Relaxed crystal structures

CoCr2O6 (P42/mnm), relaxed in r2SCAN+U:
{"group": "P4_2/mnm", "cell": {"a": 4.365, "c": 8.646}, "sites": [["Co", "2a", 0, 0, 0], ["Cr", "4e", 0, 0, 0.3331], ["O", "4f", 0.3023, 0.3023, 0], ["O", "8j", 0.3039, 0.3039, 0.3337]]}

CoMnIn2O6 (P21/c), relaxed in r2SCAN+U:
{"group": "P2_1/n", "cell": {"a": 5.147, "b": 5.362, "c": 7.672, "beta": 89.86}, "sites": [["In", "4e", 0.9759, 0.0615, 0.2451], ["Co", "2c", 0, 0.5, 0], ["Mn", "2b", 0.5, 0, 0], ["O", "4e", 0.1295, 0.4368, 0.2663], ["O", "4e", 0.6839, 0.2901, 0.0779], ["O", "4e", 0.205, 0.1912, 0.9389]]}

CoIn2CrO6 (P21/c), relaxed in r2SCAN+U:
{"group": "P2_1/n", "cell": {"a": 5.115, "b": 5.323, "c": 7.484, "beta": 89.67}, "sites": [["In", "4e", 0.9783, 0.0628, 0.2493], ["Co", "2c", 0, 0.5, 0], ["Cr", "2b", 0.5, 0, 0], ["O", "4e", 0.1223, 0.4472, 0.246], ["O", "4e", 0.6995, 0.305, 0.0653], ["O", "4e", 0.1903, 0.2014, 0.935]]}

CoMn2O6 (P42/mnm), relaxed in r2SCAN+U:
{"group": "P4_2/mnm", "cell": {"a": 4.335, "c": 8.634}, "sites": [["Co", "2a", 0, 0, 0], ["Mn", "4e", 0, 0, 0.3327], ["O", "4f", 0.3004, 0.3004, 0], ["O", "8j", 0.3065, 0.3065, 0.3332]]}

CoIn2VO6 (Pc), relaxed in r2SCAN+U:
{"group": "Pc", "cell": {"a": 5.283, "b": 5.354, "c": 9.323, "beta": 124.49}, "sites": [["Co", "2a", 0, 0.2346, 0], ["In", "2a", 0.2417, 0.2116, 0.7337], ["In", "2a", 0.7274, 0.2987, 0.232], ["V", "2a", 0.5064, 0.2589, 0.5013], ["O", "2a", 0.1498, 0.1753, 0.2681], ["O", "2a", 0.2929, 0.4743, 0.5819], ["O", "2a", 0.4001, 0.0055, 0.0862], ["O", "2a", 0.6045, 0.4098, 0.9541], ["O", "2a", 0.7762, 0.1151, 0.4518], ["O", "2a", 0.8732, 0.3206, 0.7492]]}
